Relaxed point defects in MgAl2Se4 (I-4)

Each is one defect in a periodic cell, named by the atoms that it adds and removes. Nearby atoms may have rearranged, and its site needn't be the most stable one. Unless it was free, the lattice is the bulk crystal's, which may come from another functional.

Se in place of one Mg atom (Al16Mg7Se33, charge -3, atomic moments summing to 0.6 μB), relaxed in r2SCAN+rVV10:
56
Lattice="-11.4603 0 0 0 -11.4603 0 -5.7302 -5.7302 10.7065" pbc="T T T"
Mg -5.726 -5.756 0.031
Al -2.851 -2.838 0.028
Mg -5.753 -0.027 0.014
Se -11.024 -10.042 0.255
Al -8.848 -8.889 0.313
Se -4.134 -9.957 1.299
Se -1.639 -7.232 1.318
Se -1.472 -1.467 1.295
Se -7.173 -7.302 1.428
Se -9.961 -4.265 1.432
Se -4.228 -4.24 1.436
Se -7.253 -1.519 1.489
Al -11.456 -8.819 2.347
Se -9.271 -9.935 2.507
Al -5.551 -8.556 2.618
Al -11.565 -2.868 2.572
Al -5.729 -2.887 2.707
Se -12.882 -10.157 3.846
Se -10.382 -7.026 3.774
Se -12.979 -4.358 3.846
Se -4.278 -12.889 3.948
Se -4.269 -7.019 3.941
Se -10.163 -12.97 3.973
Se -7.1 -4.386 3.971
Se -6.66 -10.063 4.065
Mg -8.702 -8.635 4.848
Al -11.494 -11.475 5.268
Al -11.636 -5.727 5.255
Mg -14.287 -8.636 5.354
Al -5.754 -5.794 5.383
Al -5.509 -11.52 5.458
Mg -14.328 -2.936 5.455
Mg -8.627 -2.936 5.472
Se -10.078 -10.053 6.583
Se -7.275 -7.183 6.591
Se -10.299 -4.415 6.73
Se -12.796 -12.819 6.792
Se -7.058 -12.788 6.766
Se -12.859 -7.092 6.797
Se -4.423 -4.437 6.849
Se -4.266 -10.115 6.905
Al -8.614 -11.383 7.934
Al -8.748 -5.808 7.918
Al -14.215 -11.457 8.163
Al -14.417 -5.847 8.16
Se -7.429 -15.619 8.907
Se -10.03 -12.891 9.139
Se -7.263 -9.931 9.242
Se -12.859 -9.894 9.333
Se -15.768 -7.348 9.312
Se -10.035 -7.314 9.27
Se -13.101 -15.737 9.416
Se -15.562 -12.944 9.403
Al -8.609 -14.311 10.475
Mg -5.762 -11.484 10.677
Al -14.369 -8.584 10.698

Se in place of one Al atom (Al15Mg8Se33, charge +3), loosely relaxed in r2SCAN+rVV10:
56
Lattice="-11.4603 0 0 0 -11.4603 0 -5.7302 -5.7302 10.7065" pbc="T T T"
Al -8.751 -8.452 0.113
Mg -5.699 -5.701 0.077
Mg -11.581 -5.617 0.259
Se -7.203 -1.413 1.31
Se -4.211 -10.014 1.388
Se -4.149 -4.195 1.438
Se -1.556 -1.379 1.392
Se -9.871 -10.053 1.452
Se -7.244 -7.223 1.458
Se -9.905 -4.08 1.494
Se -1.574 -7.315 1.572
Al -11.342 -8.593 2.628
Al -11.525 -2.753 2.619
Al -5.689 -2.8 2.619
Al -5.737 -8.654 2.658
Se -9.975 -12.667 3.834
Se -7.12 -4.341 3.787
Se -4.316 -12.777 3.905
Se -12.75 -10.172 3.908
Se -7.089 -10.17 3.918
Se -10.063 -7.055 3.895
Se -4.354 -7.122 3.875
Se -12.807 -4.287 3.904
Al -5.784 -5.741 5.213
Mg -8.506 -8.551 5.279
Al -11.442 -5.683 5.297
Se -11.39 -11.486 5.401
Al -5.709 -11.494 5.355
Mg -14.353 -8.579 5.423
Mg -8.531 -2.911 5.372
Mg -2.957 -2.923 5.367
Se -7.018 -7.111 6.736
Se -4.565 -4.328 6.708
Se -7.091 -12.818 6.79
Se -4.214 -10.29 6.779
Se -12.806 -7.023 6.76
Se -10.109 -4.355 6.774
Se -10.124 -9.981 6.863
Se -12.925 -13.523 7.468
Al -14.473 -5.699 7.816
Al -8.548 -5.747 7.95
Al -8.514 -11.472 8.126
Al -14.436 -11.665 8.289
Se -13.18 -15.391 9.061
Se -9.939 -7.352 9.102
Se -7.241 -15.656 9.218
Se -15.662 -7.2 9.212
Se -9.932 -12.94 9.328
Se -12.985 -10.045 9.271
Se -7.155 -9.89 9.278
Se -15.991 -12.967 9.481
Mg -11.332 -5.751 10.541
Al -14.291 -8.559 10.634
Mg -5.727 -5.692 10.624
Al -8.576 -14.352 10.705
Al -8.573 -8.568 10.682

Mg in place of one Se atom (Al16Mg9Se31, charge +2), relaxed in r2SCAN+rVV10:
56
Lattice="-11.4603 0 0 0 -11.4603 0 -5.7302 -5.7302 10.7065" pbc="T T T"
Al -2.882 -8.56 0.018
Al -8.698 -8.588 0.073
Se -7.253 -1.446 1.338
Se -1.4 -7.32 1.432
Se -9.934 -4.214 1.429
Se -4.268 -4.185 1.411
Se -1.574 -1.455 1.447
Se -4.217 -9.953 1.451
Se -7.331 -7.205 1.459
Mg -8.9 -11.034 2.324
Al -11.259 -8.694 2.569
Al -5.726 -8.526 2.622
Al -11.507 -2.875 2.607
Al -5.745 -2.835 2.707
Se -12.739 -10.126 3.837
Se -10.118 -12.789 3.91
Se -4.398 -12.742 3.895
Se -10.047 -7.076 3.877
Se -4.368 -7.038 3.875
Se -12.85 -4.377 3.865
Se -7.132 -4.36 3.889
Se -7.121 -10.009 3.972
Mg -2.869 -14.296 5.305
Mg -2.84 -8.592 5.26
Al -11.488 -5.747 5.292
Al -5.731 -5.694 5.324
Al -5.744 -11.477 5.394
Al -11.501 -11.417 5.4
Mg -8.584 -2.886 5.389
Mg -8.648 -8.492 5.47
Se -4.403 -4.303 6.748
Se -12.813 -12.839 6.794
Se -7.105 -12.816 6.802
Se -10.143 -10.072 6.813
Se -4.38 -10.061 6.754
Se -12.827 -7.095 6.757
Se -7.033 -7.055 6.809
Se -10.182 -4.354 6.757
Al -14.367 -11.479 8.02
Al -14.35 -5.692 7.96
Al -8.608 -5.691 7.983
Al -8.623 -11.442 8.059
Se -7.266 -15.586 9.222
Se -13.006 -9.919 9.229
Se -9.965 -7.234 9.211
Se -13.063 -15.661 9.346
Se -15.758 -13.009 9.286
Se -9.994 -12.956 9.304
Se -7.244 -9.91 9.269
Se -15.718 -7.156 9.298
Mg -11.389 -17.127 10.615
Al -14.387 -8.602 10.644
Mg -5.92 -5.747 10.591
Mg -11.523 -11.431 10.696
Mg -5.755 -11.434 10.7
Al -8.629 -8.572 10.683

Mg in place of one Se atom (Al16Mg9Se31, charge +4), loosely relaxed in r2SCAN+rVV10:
56
Lattice="-11.4603 0 0 0 -11.4603 0 -5.7302 -5.7302 10.7065" pbc="T T T"
Al -2.907 -8.594 0.002
Al -2.917 -2.902 0.027
Se -7.096 -1.614 1.28
Se -7.309 -7.159 1.415
Se -1.534 -7.166 1.366
Se -1.562 -1.444 1.389
Se -4.181 -9.954 1.505
Se -4.178 -4.279 1.501
Se -9.894 -4.223 1.451
Al -11.54 -2.901 2.549
Al -5.692 -8.494 2.597
Mg -8.41 -11.669 2.839
Al -5.67 -2.945 2.773
Al -11.885 -8.224 3.093
Se -4.393 -12.739 3.89
Se -12.891 -10.151 3.901
Se -10.066 -7.016 3.889
Se -4.385 -7.028 3.921
Se -12.874 -4.372 3.852
Se -7.147 -4.405 3.926
Se -10.22 -12.88 4.021
Se -7.093 -9.924 4.034
Mg -2.884 -14.298 5.305
Al -11.489 -5.643 5.322
Al -5.718 -11.476 5.415
Mg -2.97 -8.59 5.391
Al -5.734 -5.691 5.381
Al -11.517 -11.37 5.463
Mg -8.696 -8.468 5.541
Mg -8.569 -2.944 5.462
Se -12.775 -7.11 6.703
Se -12.846 -12.821 6.789
Se -7.1 -12.812 6.791
Se -4.487 -10.029 6.831
Se -10.246 -4.273 6.811
Se -4.387 -4.307 6.785
Se -10.146 -10.06 6.856
Se -7.08 -7.012 6.889
Al -14.301 -5.72 7.897
Al -14.38 -11.418 7.961
Al -8.705 -5.625 7.998
Al -8.608 -11.454 8.069
Se -7.271 -15.585 9.208
Se -15.73 -13.022 9.174
Se -12.949 -9.958 9.198
Se -9.957 -7.273 9.226
Se -15.568 -7.244 9.217
Se -12.902 -15.788 9.277
Se -10.001 -12.977 9.28
Se -7.233 -9.933 9.301
Mg -6.284 -6.326 9.942
Al -13.87 -13.938 10.219
Al -14.344 -8.686 10.614
Mg -11.282 -17.164 10.682
Mg -17.123 -11.434 10.688
Mg -11.42 -11.378 10.695

Mg in place of one Se atom (Al16Mg9Se31, charge -2), relaxed in r2SCAN+rVV10:
56
Lattice="-11.4603 0 0 0 -11.4603 0 -5.7302 -5.7302 10.7065" pbc="T T T"
Al -2.769 -8.649 0.001
Mg -11.439 -5.86 0.138
Mg -11.28 -11.406 0.214
Al -8.53 -8.93 0.265
Se -7.268 -1.418 1.332
Se -4.254 -9.968 1.37
Se -7.166 -7.133 1.396
Se -4.267 -4.228 1.416
Se -9.99 -4.084 1.393
Se -1.671 -1.431 1.384
Se -1.331 -7.53 1.506
Mg -9.229 -10.845 2.112
Al -5.709 -8.521 2.602
Al -5.765 -2.83 2.641
Al -11.497 -2.665 2.584
Al -11.182 -9.098 2.735
Se -10.176 -6.929 3.827
Se -4.402 -12.772 3.885
Se -7.084 -10.065 3.905
Se -4.333 -7.084 3.939
Se -7.14 -4.341 3.878
Se -12.821 -4.223 3.888
Se -10.123 -12.742 4.029
Se -13.01 -10.173 4.079
Mg -8.783 -8.538 5.151
Al -5.755 -5.723 5.298
Al -11.444 -5.624 5.282
Mg -8.598 -14.334 5.398
Mg -2.868 -14.248 5.357
Al -5.736 -11.461 5.368
Al -11.553 -11.386 5.455
Mg -14.38 -8.596 5.48
Se -7.141 -7.131 6.658
Se -12.789 -7.021 6.706
Se -4.414 -4.33 6.707
Se -7.068 -12.83 6.795
Se -10.085 -10.055 6.813
Se -10.097 -4.342 6.828
Se -12.819 -12.834 6.89
Se -4.442 -10.15 6.879
Al -8.568 -11.441 8.049
Al -8.563 -5.758 8.007
Al -14.308 -5.674 7.957
Al -14.405 -11.545 8.155
Se -12.899 -15.603 9.066
Se -15.759 -7.217 9.054
Se -9.977 -7.278 9.216
Se -7.175 -15.757 9.27
Se -9.892 -12.979 9.299
Se -13.034 -9.898 9.25
Se -7.202 -9.998 9.374
Se -15.65 -13.092 9.453
Mg -11.483 -5.647 10.533
Mg -11.472 -11.424 10.623
Al -14.45 -8.467 10.598
Al -8.635 -8.603 10.7

Mg in place of one Se atom (Al16Mg9Se31, charge -4), loosely relaxed in r2SCAN+rVV10:
56
Lattice="-11.4603 0 0 0 -11.4603 0 -5.7302 -5.7302 10.7065" pbc="T T T"
Al -2.852 -2.865 0.006
Mg -11.485 -5.859 0.055
Mg -11.189 -11.159 0.298
Al -8.905 -8.958 0.54
Se -4.214 -9.951 1.293
Se -1.55 -7.296 1.444
Se -7.151 -7.181 1.404
Se -4.162 -4.269 1.449
Se -9.989 -4.157 1.403
Se -7.198 -1.498 1.407
Se -1.518 -1.471 1.367
Al -10.915 -9.147 2.164
Mg -9.022 -11.031 2.338
Al -5.65 -8.526 2.569
Al -5.681 -2.893 2.694
Al -11.528 -2.823 2.663
Se -10.214 -6.68 3.81
Se -4.328 -12.812 3.939
Se -12.956 -10.168 3.94
Se -6.912 -10.082 3.944
Se -7.109 -4.355 3.926
Se -4.332 -7.07 3.954
Se -12.901 -4.246 4.011
Se -10.152 -12.902 4.098
Mg -9.115 -8.775 4.537
Al -11.593 -11.361 5.371
Al -5.614 -11.427 5.41
Mg -14.275 -8.619 5.351
Al -5.808 -5.809 5.354
Al -11.459 -5.622 5.391
Mg -14.353 -14.259 5.511
Mg -8.592 -2.958 5.491
Se -7.28 -7.207 6.567
Se -10.073 -10.027 6.668
Se -7.062 -12.78 6.761
Se -12.83 -7.048 6.77
Se -4.464 -4.402 6.762
Se -12.797 -12.778 6.899
Se -4.37 -10.026 6.863
Se -10.16 -4.317 6.968
Al -8.585 -11.373 7.971
Al -8.575 -5.799 7.992
Al -14.347 -5.705 8.037
Al -14.364 -11.44 8.144
Se -13.072 -15.588 9.173
Se -9.941 -12.925 9.173
Se -15.784 -7.197 9.231
Se -7.219 -15.757 9.253
Se -12.955 -9.867 9.323
Se -7.205 -9.931 9.281
Se -9.983 -7.261 9.299
Se -15.623 -12.958 9.371
Mg -11.566 -17.058 10.561
Al -8.521 -14.271 10.633
Mg -11.426 -11.459 10.689
Al -14.417 -8.507 10.667

Mg in place of one Se atom (Al16Mg9Se31, charge +3, atomic moments summing to 0.3 μB), relaxed in r2SCAN+rVV10:
56
Lattice="-11.4603 0 0 0 -11.4603 0 -5.7302 -5.7302 10.7065" pbc="T T T"
Al -2.879 -8.602 0.036
Al -2.945 -2.891 0.017
Se -1.442 -7.261 1.417
Se -9.904 -4.219 1.441
Se -7.204 -1.508 1.354
Se -1.57 -1.45 1.378
Se -4.196 -9.957 1.51
Se -7.304 -7.177 1.492
Se -4.261 -4.235 1.469
Mg -8.777 -11.189 2.428
Al -11.513 -2.868 2.562
Al -5.7 -8.519 2.664
Al -5.728 -2.879 2.763
Al -11.541 -8.502 2.862
Se -12.861 -4.366 3.824
Se -10.153 -12.798 3.925
Se -4.384 -12.749 3.901
Se -12.837 -10.162 3.907
Se -10.02 -7.048 3.919
Se -4.366 -7.03 3.939
Se -7.139 -4.384 3.94
Se -7.111 -9.992 4.017
Al -11.492 -5.682 5.282
Mg -2.859 -2.842 5.301
Mg -8.581 -14.327 5.399
Al -5.728 -11.496 5.413
Al -11.501 -11.421 5.439
Mg -2.89 -8.584 5.363
Al -5.718 -5.679 5.384
Mg -8.642 -8.501 5.542
Se -12.764 -7.089 6.731
Se -10.242 -4.269 6.749
Se -12.81 -12.859 6.803
Se -7.087 -12.83 6.82
Se -10.136 -10.087 6.845
Se -4.417 -10.074 6.805
Se -4.367 -4.3 6.791
Se -7.067 -6.997 6.899
Al -14.276 -5.695 7.933
Al -14.344 -11.47 8.005
Al -8.715 -5.608 7.977
Al -8.608 -11.467 8.075
Se -7.278 -15.591 9.205
Se -15.736 -13.023 9.246
Se -12.944 -9.959 9.225
Se -15.558 -7.237 9.224
Se -9.973 -7.245 9.22
Se -12.919 -15.702 9.302
Se -9.975 -12.988 9.316
Se -7.251 -9.927 9.308
Mg -6.277 -6.318 9.945
Al -14.141 -14.154 10.548
Al -14.321 -8.661 10.646
Mg -11.336 -17.165 10.69
Mg -17.16 -11.436 10.703
Mg -11.469 -11.443 10.703

Mg in place of one Se atom (Al16Mg9Se31, charge +1, atomic moments summing to 0.4 μB), relaxed in r2SCAN+rVV10:
56
Lattice="-11.4603 0 0 0 -11.4603 0 -5.7302 -5.7302 10.7065" pbc="T T T"
Al -8.492 -8.755 0.046
Mg -11.461 -5.799 0.047
Mg -11.51 -11.127 0.204
Se -7.242 -1.428 1.337
Se -4.25 -9.966 1.416
Se -7.268 -7.192 1.433
Se -9.942 -4.192 1.426
Se -4.239 -4.156 1.402
Se -1.543 -1.426 1.415
Se -1.499 -7.339 1.451
Mg -8.927 -10.872 2.166
Al -11.481 -8.913 2.556
Al -5.713 -8.518 2.624
Al -11.5 -2.829 2.602
Al -5.731 -2.815 2.687
Se -10.173 -7.236 3.801
Se -10.123 -12.717 3.881
Se -4.397 -12.736 3.908
Se -4.342 -7.05 3.897
Se -12.826 -4.353 3.866
Se -7.115 -4.358 3.861
Se -12.966 -10.188 3.979
Se -7.127 -10.011 3.958
Al -11.489 -5.807 5.244
Mg -2.861 -14.293 5.313
Al -5.722 -5.695 5.309
Mg -8.597 -2.862 5.317
Al -5.768 -11.479 5.4
Al -11.544 -11.411 5.413
Mg -2.931 -8.605 5.388
Mg -8.666 -8.487 5.427
Se -10.105 -4.43 6.665
Se -4.399 -4.308 6.738
Se -12.815 -12.852 6.823
Se -7.125 -12.836 6.794
Se -10.14 -10.071 6.804
Se -12.842 -7.1 6.758
Se -7.016 -7.079 6.778
Se -4.445 -10.11 6.851
Al -14.311 -5.654 7.98
Al -8.555 -5.712 7.99
Al -14.384 -11.526 8.075
Al -8.625 -11.445 8.056
Se -12.847 -15.604 9.111
Se -7.259 -15.592 9.244
Se -13.045 -9.896 9.233
Se -9.932 -7.254 9.192
Se -10.027 -12.945 9.271
Se -7.215 -9.969 9.304
Se -15.687 -13.088 9.366
Se -15.73 -6.971 9.428
Al -14.415 -8.549 10.646
Mg -11.407 -5.68 10.551
Al -8.655 -14.292 10.69
Mg -11.511 -11.389 10.691
Al -8.575 -8.555 10.672

Mg in place of one Se atom (Al16Mg9Se31, charge -1, atomic moments summing to 0.3 μB), relaxed in r2SCAN+rVV10:
56
Lattice="-11.4603 0 0 0 -11.4603 0 -5.7302 -5.7302 10.7065" pbc="T T T"
Mg -5.757 -5.695 0.038
Al -8.553 -9.054 0.106
Mg -11.457 -5.875 0.065
Mg -11.268 -10.867 0.17
Se -1.448 -1.38 1.308
Se -4.244 -9.985 1.398
Se -7.253 -7.264 1.378
Se -9.956 -4.201 1.425
Se -4.198 -4.155 1.418
Se -7.244 -1.44 1.407
Se -1.518 -7.367 1.478
Mg -9.033 -10.7 2.293
Al -11.453 -9.116 2.522
Al -5.716 -8.539 2.608
Al -11.517 -2.809 2.577
Al -5.713 -2.828 2.692
Se -10.261 -7.223 3.772
Se -10.148 -12.752 3.908
Se -4.371 -12.77 3.948
Se -4.35 -7.071 3.916
Se -7.098 -4.38 3.863
Se -12.856 -4.31 3.87
Se -13.059 -10.21 4.035
Se -7.037 -10.033 4.018
Al -11.491 -5.784 5.208
Mg -8.709 -8.498 5.301
Al -5.732 -5.728 5.327
Mg -8.589 -2.867 5.3
Mg -14.311 -14.292 5.387
Al -5.708 -11.473 5.448
Al -11.57 -11.398 5.399
Mg -2.958 -8.62 5.435
Se -10.097 -4.422 6.639
Se -12.82 -7.109 6.721
Se -7.079 -7.112 6.749
Se -7.118 -12.842 6.789
Se -10.122 -10.069 6.774
Se -4.393 -4.358 6.76
Se -12.797 -12.834 6.862
Se -4.425 -10.124 6.937
Al -8.623 -11.446 8.043
Al -14.266 -5.695 7.994
Al -8.592 -5.724 7.982
Al -14.356 -11.532 8.162
Se -12.798 -15.612 9.022
Se -7.289 -15.619 9.204
Se -9.951 -7.256 9.224
Se -10.013 -12.946 9.268
Se -7.215 -9.999 9.32
Se -12.989 -9.892 9.29
Se -15.625 -13.105 9.412
Se -15.7 -7.02 9.394
Mg -11.476 -5.671 10.575
Al -8.626 -14.302 10.688
Al -14.389 -8.542 10.68
Al -8.543 -8.537 10.682

Mg in place of one Se atom (Al16Mg9Se31, charge -3, atomic moments summing to 0.3 μB), relaxed in r2SCAN+rVV10:
56
Lattice="-11.4603 0 0 0 -11.4603 0 -5.7302 -5.7302 10.7065" pbc="T T T"
Mg -11.477 -5.838 0.07
Mg -11.282 -11.142 0.275
Al -8.844 -8.894 0.466
Se -4.203 -9.955 1.316
Se -1.382 -7.457 1.449
Se -7.145 -7.177 1.401
Se -9.975 -4.153 1.41
Se -4.208 -4.213 1.439
Se -7.223 -1.454 1.391
Se -1.524 -1.468 1.368
Al -10.999 -9.222 2.305
Mg -9.019 -10.944 2.352
Al -5.635 -8.513 2.577
Al -5.717 -2.851 2.707
Al -11.54 -2.833 2.653
Se -10.229 -6.745 3.779
Se -4.336 -12.79 3.928
Se -6.916 -10.065 3.94
Se -4.301 -7.052 3.932
Se -7.118 -4.346 3.912
Se -10.146 -12.874 4.039
Se -12.965 -10.161 3.97
Se -12.922 -4.267 3.97
Mg -9.072 -8.744 4.657
Al -5.79 -5.797 5.329
Al -11.479 -5.64 5.345
Al -11.582 -11.379 5.376
Al -5.63 -11.432 5.411
Mg -14.296 -8.607 5.385
Mg -14.357 -14.266 5.476
Mg -8.601 -2.938 5.463
Se -7.281 -7.193 6.538
Se -10.095 -10.041 6.705
Se -7.063 -12.789 6.765
Se -12.831 -7.034 6.784
Se -4.465 -4.389 6.758
Se -12.797 -12.805 6.893
Se -4.372 -10.061 6.888
Se -10.176 -4.328 6.911
Al -8.582 -11.387 7.981
Al -8.591 -5.802 7.959
Al -14.351 -5.686 8.043
Al -14.352 -11.474 8.154
Se -7.213 -15.762 9.198
Se -13.061 -15.588 9.22
Se -9.905 -12.924 9.239
Se -7.212 -9.952 9.31
Se -12.966 -9.865 9.297
Se -9.985 -7.271 9.267
Se -15.784 -7.159 9.272
Se -15.635 -12.99 9.401
Mg -11.509 -17.069 10.545
Al -8.491 -14.326 10.635
Mg -11.436 -11.433 10.682
Al -8.59 -8.58 10.705
Al -14.412 -8.516 10.656

Al in place of one Se atom (Al17Mg8Se31, charge +1), relaxed in r2SCAN+rVV10:
56
Lattice="-11.4603 0 0 0 -11.4603 0 -5.7302 -5.7302 10.7065" pbc="T T T"
Al -8.48 -8.903 0.039
Al -2.83 -8.603 0.099
Mg -11.418 -5.852 0.066
Se -7.256 -1.456 1.349
Se -7.306 -7.247 1.4
Se -9.943 -4.178 1.406
Se -4.23 -4.2 1.388
Se -1.568 -1.422 1.384
Se -4.249 -9.987 1.452
Se -1.33 -7.436 1.533
Al -9.311 -10.217 2.281
Al -5.741 -8.529 2.614
Al -11.471 -2.784 2.578
Al -5.751 -2.844 2.624
Al -11.36 -8.784 3.004
Se -10.104 -12.589 3.763
Se -7.126 -4.376 3.836
Se -4.433 -12.745 3.864
Se -7.238 -9.988 3.911
Se -4.372 -7.076 3.909
Se -12.824 -4.264 3.865
Se -10.095 -6.97 3.978
Se -13.004 -10.157 4.064
Mg -8.614 -2.807 5.209
Mg -2.897 -14.251 5.305
Al -5.816 -11.508 5.349
Al -5.738 -5.685 5.3
Al -11.481 -5.612 5.334
Al -11.541 -11.424 5.415
Mg -2.972 -8.584 5.457
Mg -8.694 -8.458 5.487
Se -12.788 -7.064 6.718
Se -4.386 -4.321 6.728
Se -10.103 -4.235 6.739
Se -12.792 -12.892 6.824
Se -7.14 -12.865 6.757
Se -4.477 -10.178 6.83
Se -10.128 -10.109 6.833
Se -7.036 -7.03 6.807
Al -14.271 -5.672 7.935
Al -8.592 -5.633 7.97
Al -14.39 -11.589 8.07
Al -8.602 -11.482 8.075
Se -12.82 -15.657 9.099
Se -7.225 -15.575 9.232
Se -13.008 -9.973 9.203
Se -15.628 -7.212 9.191
Se -9.925 -7.231 9.173
Se -7.192 -10.002 9.322
Se -15.669 -13.156 9.371
Se -9.931 -12.987 9.367
Mg -5.903 -5.888 10.407
Al -14.322 -8.602 10.642
Al -8.601 -8.593 10.644
Mg -11.422 -5.725 10.597
Mg -11.505 -11.452 10.688

Al in place of one Se atom (Al17Mg8Se31, charge +3), relaxed in r2SCAN+rVV10:
56
Lattice="-11.4603 0 0 0 -11.4603 0 -5.7302 -5.7302 10.7065" pbc="T T T"
Al -2.853 -8.626 0.049
Mg -5.751 -5.606 0.006
Al -2.879 -2.828 0.031
Mg -11.433 -5.767 0.076
Se -1.235 -7.53 1.442
Se -7.365 -7.197 1.361
Se -7.406 -1.327 1.424
Se -4.232 -9.991 1.479
Se -9.909 -4.21 1.457
Se -4.328 -4.085 1.47
Se -1.556 -1.441 1.504
Al -9.079 -11.059 2.554
Al -5.779 -8.555 2.558
Al -11.498 -2.892 2.626
Al -11.22 -8.902 2.758
Al -5.833 -2.775 2.77
Se -4.442 -7.043 3.792
Se -4.43 -12.716 3.923
Se -12.794 -10.24 3.936
Se -7.216 -10.035 3.942
Se -10.024 -7.154 3.887
Se -12.84 -4.388 3.876
Se -7.193 -4.373 3.881
Se -10.101 -12.829 4.024
Mg -2.89 -8.571 5.17
Al -11.475 -5.787 5.278
Al -5.772 -5.714 5.291
Mg -2.877 -2.836 5.298
Al -5.778 -11.465 5.414
Mg -8.531 -14.394 5.488
Al -11.494 -11.431 5.511
Mg -8.661 -8.507 5.541
Se -4.458 -9.953 6.707
Se -12.848 -7.152 6.693
Se -4.422 -4.331 6.702
Se -7.017 -7.081 6.822
Se -10.171 -4.405 6.757
Se -12.856 -12.828 6.855
Se -7.094 -12.798 6.859
Se -10.134 -10.083 6.904
Al -14.396 -11.329 7.935
Al -14.383 -5.754 7.871
Al -8.608 -5.734 8.002
Al -8.605 -11.447 8.145
Se -15.749 -12.949 9.129
Se -12.931 -15.779 9.169
Se -7.26 -15.621 9.217
Se -13.017 -9.856 9.246
Se -9.964 -7.27 9.245
Se -15.753 -7.162 9.261
Se -9.972 -12.96 9.396
Se -7.217 -9.951 9.383
Al -13.939 -13.973 10.171
Al -14.435 -8.561 10.649
Mg -5.916 -5.778 10.605
Mg -11.39 -5.72 10.664

Al in place of one Se atom (Al17Mg8Se31, charge +5), loosely relaxed in r2SCAN+rVV10:
56
Lattice="-11.4603 0 0 0 -11.4603 0 -5.7302 -5.7302 10.7065" pbc="T T T"
Al -2.91 -2.887 0.016
Se -7.368 -7.183 1.378
Se -1.565 -7.125 1.366
Se -9.893 -4.26 1.445
Se -7.16 -1.547 1.369
Se -1.579 -1.446 1.439
Se -4.175 -9.964 1.486
Se -4.186 -4.267 1.491
Al -5.726 -8.509 2.496
Al -11.537 -2.934 2.502
Al -5.634 -2.962 2.812
Al -8.245 -11.87 3.097
Al -11.866 -8.191 3.056
Se -12.854 -10.143 3.835
Se -4.368 -12.733 3.9
Se -4.467 -7.08 3.886
Se -10.065 -6.978 3.876
Se -7.164 -4.407 3.895
Se -12.842 -4.327 3.891
Se -10.151 -12.855 4.007
Se -7.138 -10.013 3.997
Mg -2.87 -14.287 5.348
Mg -2.973 -8.602 5.307
Al -11.49 -5.654 5.348
Al -5.777 -5.719 5.361
Al -5.667 -11.508 5.462
Al -11.516 -11.286 5.467
Mg -8.746 -8.442 5.526
Mg -8.555 -3.038 5.522
Se -12.815 -7.134 6.677
Se -4.418 -4.328 6.747
Se -12.814 -12.771 6.778
Se -7.142 -12.799 6.762
Se -4.483 -9.986 6.816
Se -10.158 -10.016 6.878
Se -7.101 -7.044 6.861
Se -10.256 -4.3 6.863
Al -14.351 -5.751 7.868
Al -14.351 -11.356 7.957
Al -8.691 -5.669 8.03
Al -8.63 -11.435 8.083
Se -15.733 -12.983 9.102
Se -12.954 -15.802 9.231
Se -7.276 -15.559 9.196
Se -12.948 -9.879 9.228
Se -15.654 -7.251 9.2
Se -10.03 -12.962 9.276
Se -7.237 -9.915 9.281
Se -9.996 -7.279 9.255
Al -13.924 -13.96 10.177
Mg -6.172 -6.119 10.174
Mg -11.307 -17.108 10.648
Mg -17.146 -11.443 10.647
Al -14.426 -8.667 10.606
Al -8.646 -14.294 10.696
Mg -11.455 -11.37 10.703

Al in place of one Se atom (Al17Mg8Se31, charge -1), loosely relaxed in r2SCAN+rVV10:
56
Lattice="-11.4603 0 0 0 -11.4603 0 -5.7302 -5.7302 10.7065" pbc="T T T"
Al -2.788 -8.634 0.043
Mg -11.432 -5.824 0.081
Al -8.459 -8.738 0.178
Se -7.273 -1.469 1.35
Se -4.209 -9.972 1.441
Se -4.26 -4.254 1.424
Se -9.965 -4.139 1.403
Se -1.651 -1.509 1.424
Al -9.93 -10.295 1.515
Se -1.449 -7.337 1.508
Se -7.136 -7.142 1.452
Al -5.777 -2.856 2.629
Al -11.504 -2.782 2.636
Al -5.679 -8.54 2.679
Al -11.394 -8.763 2.848
Se -4.412 -12.789 3.87
Se -10.149 -12.677 3.884
Se -7.118 -10.064 3.887
Se -7.13 -4.355 3.91
Se -12.818 -4.316 3.92
Se -4.331 -7.065 4
Se -10.12 -6.99 3.952
Se -12.992 -10.078 4.129
Mg -8.641 -14.267 5.304
Mg -2.891 -14.28 5.33
Al -5.773 -11.469 5.324
Mg -8.645 -8.544 5.318
Al -11.544 -11.422 5.418
Al -11.443 -5.652 5.367
Al -5.739 -5.688 5.356
Mg -14.396 -8.551 5.572
Se -12.812 -12.873 6.835
Se -7.077 -12.857 6.764
Se -4.458 -10.182 6.849
Se -10.09 -10.097 6.805
Se -7.088 -7.083 6.764
Se -12.763 -7.021 6.803
Se -10.092 -4.295 6.802
Se -4.386 -4.316 6.78
Al -8.565 -11.478 8.031
Al -14.284 -5.657 8.037
Al -8.589 -5.705 8.02
Al -14.382 -11.555 8.086
Se -15.667 -7.348 9.031
Se -12.843 -15.611 9.175
Se -12.978 -9.973 9.225
Se -9.96 -7.263 9.237
Se -7.19 -15.72 9.285
Se -9.889 -13.013 9.288
Se -7.213 -9.994 9.33
Se -15.643 -13.073 9.404
Mg -11.43 -11.472 10.633
Al -14.348 -8.572 10.607
Mg -5.726 -5.983 10.63
Mg -11.443 -5.697 10.638
Al -8.638 -8.64 10.697
